Relaxed surfaces of AsIPb2 (R-3m)

Miller indices refer to the conventional cell with roughly a = 4.3 Å, c = 23.8 Å. A slab's termination, or an adsorbate's site, needn't be the most stable one. Unless it was free, the lattice is the bulk crystal's, which may come from another functional.

A (0001) slab (4 As, 4 I and 8 Pb atoms), relaxed in r2SCAN+rVV10:
16
Lattice="4.3997 0 0 0 7.6205 0 0 0 29.9679" pbc="T T F"
I 0 7.596 7.348
Pb 2.2 6.402 9.428
Pb 0 2.428 9.517
As 2.2 1.237 11.011
As 0 5.064 11.122
Pb 2.2 3.863 12.606
Pb 0 7.51 12.625
I 2.2 6.373 14.915
I 0 2.517 15.053
Pb 2.2 1.381 17.342
Pb 0 5.028 17.362
As 2.2 3.827 18.846
As 0 0.034 18.957
Pb 0 2.488 20.54
Pb 2.2 6.462 20.451
I 2.2 1.295 22.62

A (0001) slab (2 As, 2 I and 4 Pb atoms), relaxed in r2SCAN+rVV10 with the first 3 atoms held:
8
Lattice="4.3997 0 0 -2.1998 3.8102 0 0 0 27.6223" pbc="T T F"
As 2.2 1.27 11.097
Pb 0 0 12.638
I 0 2.54 14.984
I 0 0 7.409
Pb 0 2.54 9.393
Pb 2.2 1.27 17.081
As 0 0 18.765
Pb 0 2.54 20.185

A (10-14) slab (5 As, 5 I and 10 Pb atoms), relaxed in r2SCAN+rVV10:
20
Lattice="4.3997 0 0 0 9.2868 0 0 0 27.6182" pbc="T T F"
I 2.2 2.504 7.424
Pb 0 5.34 7.458
As 2.2 7.207 7.51
Pb 0 9.224 7.709
Pb 2.2 7.395 10.38
As 0 0.1 10.605
I 0 4.73 10.579
Pb 2.2 2.056 10.792
Pb 0 0.109 13.557
As 2.2 2.084 13.809
I 2.2 6.728 13.809
Pb 0 4.06 14.061
Pb 2.2 2.113 16.826
As 0 4.069 17.013
I 0 8.725 17.04
Pb 2.2 6.06 17.238
Pb 0 4.232 19.909
As 2.2 6.249 20.109
I 2.2 1.665 20.195
Pb 0 8.116 20.16

A (10-17) slab (12 As, 12 I and 24 Pb atoms), relaxed in r2SCAN+rVV10:
48
Lattice="8.7994 0 0 -2.1998 11.81 0 0 0 29.4686" pbc="T T F"
I -0.004 7.584 7.31
Pb 2.102 5.235 8.237
Pb 6.702 5.234 8.234
As 0.004 3.279 8.519
As 4.401 3.228 8.556
Pb 2.264 1.421 9.015
Pb 6.541 1.429 9.021
I 2.217 10.579 9.653
I 6.595 10.546 9.782
Pb 0.002 8.164 10.534
Pb 4.402 8.159 10.642
As 2.192 6.154 10.97
As 6.613 6.167 10.962
Pb 0.002 4.206 11.299
Pb 4.402 4.205 11.267
I 2.196 1.636 12.171
I 6.605 1.636 12.179
Pb 2.195 10.89 13.132
Pb 6.606 10.869 13.107
As 4.403 8.928 13.433
As -0.007 8.947 13.504
Pb 2.171 6.961 13.772
Pb 6.627 6.961 13.781
I 0.002 4.472 14.725
I 4.397 4.47 14.743
Pb 2.228 1.981 15.696
Pb 6.572 1.981 15.688
As 8.796 0.014 16.035
As 2.207 11.805 15.965
Pb 0.004 9.861 16.337
Pb 4.393 9.883 16.361
I 2.204 7.305 17.297
I 6.594 7.306 17.29
Pb -0.003 4.737 18.202
Pb 4.398 4.735 18.17
As 2.208 2.788 18.499
As 6.586 2.775 18.507
Pb -0.003 0.782 18.826
Pb 4.398 0.778 18.934
I 4.404 10.206 19.687
I -0.018 10.173 19.815
Pb 6.658 7.513 20.448
Pb 2.136 7.52 20.454
As -0.001 5.714 20.912
As 4.395 5.663 20.95
Pb 2.298 3.707 21.231
Pb 6.497 3.707 21.235
I 4.404 1.358 22.159

A (1 0 -1 10) slab (7 As, 7 I and 14 Pb atoms), relaxed in r2SCAN+rVV10:
28
Lattice="4.3997 0 0 0 14.8911 0 0 0 27.6581" pbc="T T F"
Pb 0 8.886 7.412
As 2.2 7.071 7.945
I 0 14.449 7.925
Pb 0 5.328 8.816
Pb 2.2 12.394 9.121
As 0 10.358 9.84
I 2.2 2.887 9.868
Pb 2.2 8.551 10.522
Pb 0 0.565 11.08
I 0 6.112 11.829
As 2.2 13.545 11.779
Pb 0 11.656 12.434
Pb 2.2 3.738 13.196
As 0 1.892 13.829
I 2.2 9.337 13.829
Pb 2.2 0.046 14.462
Pb 0 7.018 15.224
I 0 12.563 15.829
As 2.2 5.13 15.879
Pb 0 3.218 16.578
Pb 2.2 10.124 17.136
I 2.2 0.897 17.79
As 0 8.317 17.818
Pb 2.2 6.281 18.537
Pb 0 13.347 18.842
I 0 4.226 19.733
As 2.2 11.604 19.713
Pb 0 9.789 20.246
